Relaxed structures from a DFT study of interstitial N in a stack of amorphous Al2O3 between Ru(0001) electrodes

They can include metastable forms and reference structures, such as a clean host or a free molecule. Learned potentials proposed many of the starting structures, and made any amorphous part.

A periodic cell (Al56NO84Ru75), relaxed in r2SCAN:
216
Lattice="9.7515 0 0 0.3751 9.7442 0 0.039 -0.5959 27.3026" pbc="T T T"
Ru 3.342 0.409 0.029
Ru 8.578 1.699 0.012
Ru 1.436 2.365 0.042
Ru 4.013 2.96 0.03
Ru 9.354 4.267 0.01
Ru 0.338 6.844 0.036
Ru 2.956 7.559 0.006
Ru 5.956 1.032 0.067
Ru 2.147 5.002 0.054
Ru 5.527 8.212 0.05
Ru 8.182 3.209 2.039
Ru 6.322 5.167 2.024
Ru 4.811 -0.042 2.082
Ru 7.453 0.607 2.078
Ru 0.311 1.248 2.06
Ru 2.942 1.92 2.121
Ru 5.558 2.585 2.08
Ru 1.038 3.853 2.134
Ru 3.685 4.5 2.101
Ru 8.944 5.812 2.079
Ru 1.814 6.479 2.086
Ru 4.423 7.093 2.075
Ru 7.073 7.762 2.052
Ru 9.7 8.404 2.07
Ru 2.558 9.067 2.062
Ru 3.303 0.4 4.223
Ru 5.948 1.061 4.22
Ru 8.568 1.702 4.202
Ru 1.444 2.339 4.236
Ru 4.072 2.998 4.223
Ru 6.694 3.654 4.201
Ru 9.304 4.292 4.218
Ru 2.185 4.951 4.23
Ru 4.827 5.598 4.2
Ru 7.434 6.246 4.215
Ru 0.301 6.904 4.237
Ru 2.942 7.565 4.225
Ru 5.571 8.19 4.202
Ru 8.204 8.842 4.213
Ru 1.064 9.491 4.244
Ru 4.809 -0.039 6.32
Ru 5.591 2.564 6.347
Ru 6.311 5.152 6.342
Ru 1.798 6.478 6.341
Ru 4.45 7.091 6.342
Ru 7.438 0.627 6.355
Ru 0.305 1.268 6.369
Ru 2.936 1.913 6.383
Ru 8.199 3.212 6.384
Ru 1.046 3.859 6.384
Ru 3.691 4.523 6.353
Ru 8.942 5.797 6.365
Ru 7.056 7.747 6.383
Ru 9.692 8.406 6.384
Ru 2.55 9.074 6.401
Ru 3.361 0.417 8.43
Ru 5.901 0.998 8.396
Ru 8.569 1.618 8.429
Ru 1.473 2.32 8.44
Ru 4.065 3.025 8.383
Ru 6.665 3.648 8.411
Ru 2.228 4.924 8.418
Ru 4.777 5.621 8.399
Ru 7.456 6.239 8.417
Ru 5.52 8.205 8.421
Ru 8.151 8.834 8.409
Ru 0.703 -0.183 8.524
Ru 9.33 4.333 8.454
Ru 2.985 7.474 8.508
Ru 9.978 6.833 8.575
N 1.457 7.962 9.527
O 4.788 -0.032 9.94
O 6.273 3.397 10.295
O 8.659 1.121 10.479
Al 2.699 3.988 10.673
Al 7.841 7.188 10.814
O 1.576 2.495 11.055
Al 9.546 2.478 11.119
O 8.936 4.172 11.118
O 7.311 8.791 11.319
Al 7.118 4.417 11.386
O 6.595 6.111 11.642
Al 5.272 -0.073 11.658
O 4.003 3.627 11.896
O 1.878 5.033 11.948
Al 7.901 0.472 11.976
Al 9.914 5.199 12.216
O 9.089 6.754 12.16
O 6.337 1.198 12.357
O 3.944 1.05 12.456
Al 2.357 1.792 12.474
O 9.132 1.932 12.784
Al 5.333 2.639 12.771
O 4.952 8.44 12.768
O 6.9 3.631 12.937
Al 5.699 6.833 13.013
O 1.633 0.351 13.204
Al 3.113 4.567 13.243
O 9.014 9.226 13.297
O 4.29 5.929 13.476
Al 8.752 7.564 13.742
Al 3.685 9.441 13.682
O 2.369 2.927 13.795
O 9.478 4.48 13.803
Al 9.749 0.653 14.026
Al 8.178 3.196 14.173
O 7.049 7.196 14.224
O 4.859 3.171 14.433
O 2.34 5.245 14.745
O 9.997 6.989 14.899
O 3.298 8.162 14.937
O 8.547 1.624 15.109
Al 0.634 5.213 15.146
O 3.692 0.726 15.19
Al 3.636 6.393 15.195
Al 3.337 2.495 15.253
O 0.563 -0.154 15.559
O 7.357 4.011 15.607
O 5.274 5.941 15.831
Al 5.563 4.132 15.892
Al 6.646 7.298 16.009
Al 1.198 7.901 16.117
O 1.875 2.313 16.419
O 7.953 8.645 16.425
Al 3.85 9.19 16.374
Al 7.745 0.695 16.47
O 3.957 3.563 16.623
O 9.793 4.754 16.649
O 6.237 1.416 16.844
O 2.57 6.806 16.752
Al 0.891 0.977 16.871
O 5.308 8.347 16.881
Al 8.14 4.586 17.158
O 7.526 6.344 17.346
O 2.135 -0.19 17.596
O 0.457 8.006 17.734
O 9.086 1.178 17.755
Al 2.678 3.092 17.812
O 6.179 3.985 17.814
Al 8.514 7.67 18.123
Al 5.639 2.274 18.173
Al 2.977 6.257 18.35
O 4.721 6.357 18.609
Al 5.642 7.881 18.552
O 3.908 1.968 18.652
O 8.632 3.94 18.84
O 2.544 4.64 18.815
O 1.248 2.555 19.003
O 7.222 8.571 19.028
Al 1.534 8.748 18.988
Al 9.223 2.256 19.216
Al 5.625 4.987 19.165
O 6.619 1.666 19.616
O 2.546 7.425 19.58
O 4.903 8.914 19.742
O 9.039 6.795 19.777
Al 1.659 3.876 20.142
Al 8.509 5.133 20.237
O 6.745 5.857 20.18
O 10.044 9.159 20.153
Al 6.127 0.007 20.274
Al 3.416 1.466 20.267
O 5.021 3.834 20.28
O 2.24 0.154 20.475
Al 3.576 8.233 20.819
Al 6.253 2.87 20.94
O 9.415 1.821 21.038
Al 8.892 8.067 21.069
O 2.691 2.874 21.155
O 7.77 3.804 21.202
O 0.523 4.753 21.163
O 4.815 1.015 21.298
O 7.26 -0.428 21.578
Al 0.712 0.366 21.555
O 4.873 7.299 21.811
Al 6.294 6.218 21.857
O 7.954 6.781 22.295
O 2.583 8.072 22.317
Al 8.419 2.605 22.367
O 6.49 2.365 22.613
O 9.882 8.798 22.585
Al 2.643 2.723 22.89
O 1.643 1.273 23.018
Al 0.591 4.797 22.953
Al 5.024 0.938 23.068
O 5.948 5.059 23.142
Al 7.939 -0.164 23.341
Al 4.118 7.744 23.41
O 4.205 2.435 23.589
O 9.106 3.76 23.571
O 2.138 4.24 23.586
O 3.776 -0.224 23.729
O 8.661 1.392 23.707
O 0.397 6.343 23.733
Al 1.444 7.77 23.651
Al 5.65 3.449 23.89
O 6.282 0.212 23.975
Al 8.456 6.702 24.012
O 2.959 6.763 24.37
O 5.619 7.432 24.375
Al 2.273 0.405 24.458
O 8.269 8.306 24.671
Al 5.92 5.795 24.891
Al 8.553 2.683 25.004
Al 2.876 5.125 25.039
O 1.507 8.946 24.968
O 4.62 4.6 25.112
O 6.806 3.046 25.154
O 7.642 5.705 25.157
Al 6.541 8.735 25.212
O 2.811 1.351 25.827
Ru 1.113 8.873 27.23
Ru 6.722 3.03 27.269
Ru 4.815 4.962 27.3
Ru 7.537 5.674 27.29
Ru 8.262 8.284 27.288

A periodic cell (Al56NO84Ru75), relaxed in r2SCAN:
216
Lattice="9.7515 0 0 0.3751 9.7442 0 0.039 -0.5959 27.3026" pbc="T T T"
Ru 3.342 0.424 0.037
Ru 8.58 1.719 0.015
Ru 1.439 2.38 0.043
Ru 4.015 2.976 0.029
Ru 9.354 4.276 0.02
Ru 4.779 5.557 0.005
Ru 0.339 6.857 0.038
Ru 2.958 7.573 0
Ru 5.527 8.23 0.049
Ru 5.96 1.046 0.063
Ru 2.152 5.006 0.06
Ru 6.324 5.182 2.037
Ru 4.815 -0.028 2.078
Ru 7.453 0.623 2.072
Ru 0.315 1.264 2.064
Ru 2.941 1.935 2.124
Ru 5.559 2.596 2.083
Ru 8.186 3.221 2.052
Ru 1.04 3.865 2.141
Ru 3.684 4.514 2.104
Ru 8.95 5.826 2.09
Ru 1.813 6.485 2.089
Ru 4.43 7.107 2.082
Ru 7.072 7.774 2.056
Ru 9.7 8.414 2.067
Ru 2.56 9.078 2.06
Ru 3.303 0.42 4.224
Ru 5.948 1.073 4.221
Ru 8.573 1.714 4.21
Ru 1.447 2.349 4.246
Ru 4.066 3.013 4.222
Ru 6.696 3.667 4.208
Ru 9.305 4.312 4.242
Ru 4.826 5.615 4.209
Ru 7.435 6.261 4.216
Ru 0.302 6.917 4.239
Ru 2.95 7.578 4.203
Ru 5.57 8.203 4.214
Ru 8.2 8.861 4.202
Ru 1.07 9.511 4.229
Ru 2.188 4.958 4.252
Ru 4.81 -0.016 6.32
Ru 5.581 2.574 6.348
Ru 6.317 5.164 6.335
Ru 1.808 6.494 6.349
Ru 9.684 8.445 6.332
Ru 7.431 0.641 6.362
Ru 0.308 1.285 6.397
Ru 2.937 1.932 6.419
Ru 8.192 3.212 6.353
Ru 1.042 3.871 6.408
Ru 3.698 4.528 6.352
Ru 8.945 5.817 6.381
Ru 4.436 7.112 6.374
Ru 7.069 7.762 6.384
Ru 2.553 9.08 6.389
Ru 5.888 1.026 8.411
Ru 8.56 1.638 8.441
Ru 4.08 3.044 8.413
Ru 6.665 3.648 8.387
Ru 4.818 5.649 8.406
Ru 7.403 6.276 8.416
Ru 2.944 7.552 8.415
Ru 5.555 8.201 8.438
Ru 8.22 8.823 8.4
Ru 1.094 9.48 8.417
Ru 3.309 0.395 8.452
Ru 1.47 2.295 8.478
Ru 2.178 4.986 8.527
Ru 0.331 6.878 8.525
Ru 9.361 4.376 8.555
N 0.74 5.499 9.844
O 4.762 -0.05 9.927
O 6.163 3.446 10.251
O 8.63 1.078 10.475
Al 2.712 4.018 10.743
Al 7.769 7.182 10.802
Al 9.5 2.439 11.14
O 1.538 2.516 11.054
O 8.798 4.068 11.126
O 7.252 8.773 11.334
Al 7.038 4.381 11.412
O 6.548 6.088 11.645
Al 5.232 -0.099 11.662
O 4.01 3.576 11.92
Al 9.971 5.242 11.896
Al 7.868 0.435 11.987
O 1.957 5.007 12.067
O 9.056 6.759 12.076
O 6.302 1.168 12.36
O 3.905 1.018 12.453
Al 2.317 1.77 12.471
O 9.096 1.878 12.783
Al 5.3 2.59 12.802
O 4.914 8.414 12.771
O 6.841 3.584 12.951
Al 5.682 6.817 13.028
O 1.597 0.313 13.182
Al 3.159 4.493 13.324
O 8.986 9.185 13.3
O 4.294 5.905 13.511
O 9.467 4.497 13.655
Al 8.754 7.498 13.691
Al 3.644 9.412 13.68
O 2.334 2.864 13.818
Al 9.721 0.615 14.028
Al 8.199 3.213 14.131
O 7.047 7.169 14.22
O 4.784 3.196 14.428
O 2.375 5.168 14.822
O 10.019 6.961 14.844
O 3.255 8.134 14.935
Al 0.626 5.163 15.024
O 8.556 1.621 15.108
O 3.671 0.693 15.19
Al 3.632 6.368 15.216
Al 3.309 2.459 15.28
O 0.559 -0.18 15.558
O 7.342 3.997 15.574
Al 5.562 4.117 15.892
O 5.269 5.924 15.858
Al 6.648 7.283 16.005
Al 1.199 7.858 16.082
O 1.875 2.293 16.446
O 7.943 8.641 16.432
Al 3.823 9.156 16.376
Al 7.739 0.695 16.461
O 9.777 4.705 16.534
O 4 3.482 16.667
O 6.228 1.415 16.825
O 2.59 6.814 16.773
Al 0.878 0.956 16.867
O 5.298 8.336 16.876
Al 8.151 4.571 17.117
O 7.542 6.329 17.329
O 2.124 -0.199 17.612
O 0.452 7.967 17.704
O 9.081 1.171 17.756
Al 2.684 3.062 17.836
O 6.211 3.983 17.811
Al 5.621 2.278 18.147
Al 8.505 7.668 18.1
Al 2.993 6.245 18.362
O 4.734 6.356 18.624
Al 5.633 7.891 18.551
O 3.909 1.946 18.679
O 8.671 3.954 18.814
O 2.546 4.628 18.813
O 1.256 2.541 19.024
O 7.22 8.564 19.022
Al 1.516 8.701 18.955
Al 9.226 2.258 19.208
Al 5.655 4.987 19.158
O 6.625 1.668 19.593
O 2.554 7.42 19.587
O 9.053 6.801 19.771
O 4.907 8.92 19.753
Al 1.666 3.871 20.148
O 10.065 9.164 20.137
Al 8.525 5.133 20.215
O 6.767 5.861 20.178
Al 6.139 0.012 20.262
Al 3.427 1.462 20.292
O 5.034 3.844 20.275
O 2.271 0.153 20.545
Al 3.577 8.236 20.832
Al 6.255 2.859 20.927
O 9.418 1.822 21.037
Al 8.909 8.074 21.057
O 2.705 2.883 21.168
O 7.78 3.798 21.175
O 0.533 4.758 21.164
O 4.849 1.038 21.299
Al 0.719 0.38 21.547
O 7.28 -0.417 21.564
Al 6.311 6.225 21.849
O 4.897 7.313 21.828
O 7.966 6.795 22.297
O 2.598 8.022 22.334
Al 8.424 2.617 22.358
O 6.505 2.385 22.613
O 9.901 8.809 22.577
Al 2.65 2.736 22.901
O 1.641 1.294 23.035
Al 0.601 4.809 22.951
Al 5.026 0.944 23.069
O 5.965 5.074 23.146
Al 7.951 -0.154 23.325
Al 4.125 7.744 23.425
O 4.216 2.444 23.595
O 9.111 3.773 23.566
O 2.148 4.257 23.593
O 3.774 -0.216 23.723
O 8.665 1.402 23.704
O 0.408 6.35 23.743
Al 1.451 7.778 23.662
Al 5.665 3.457 23.884
O 6.29 0.215 23.962
Al 8.468 6.713 24.011
O 2.97 6.783 24.423
O 5.619 7.443 24.411
Al 2.275 0.417 24.46
O 8.283 8.32 24.664
Al 5.938 5.797 24.885
Al 8.56 2.692 24.996
Al 2.886 5.129 25.049
O 1.507 8.961 24.975
O 4.633 4.614 25.12
O 6.816 3.063 25.156
O 7.657 5.723 25.165
Al 6.564 8.75 25.209
O 2.818 1.36 25.83
Ru 1.111 8.883 27.231
Ru 6.73 3.042 27.274
Ru 7.538 5.689 27.295
Ru 8.264 8.298 27.289
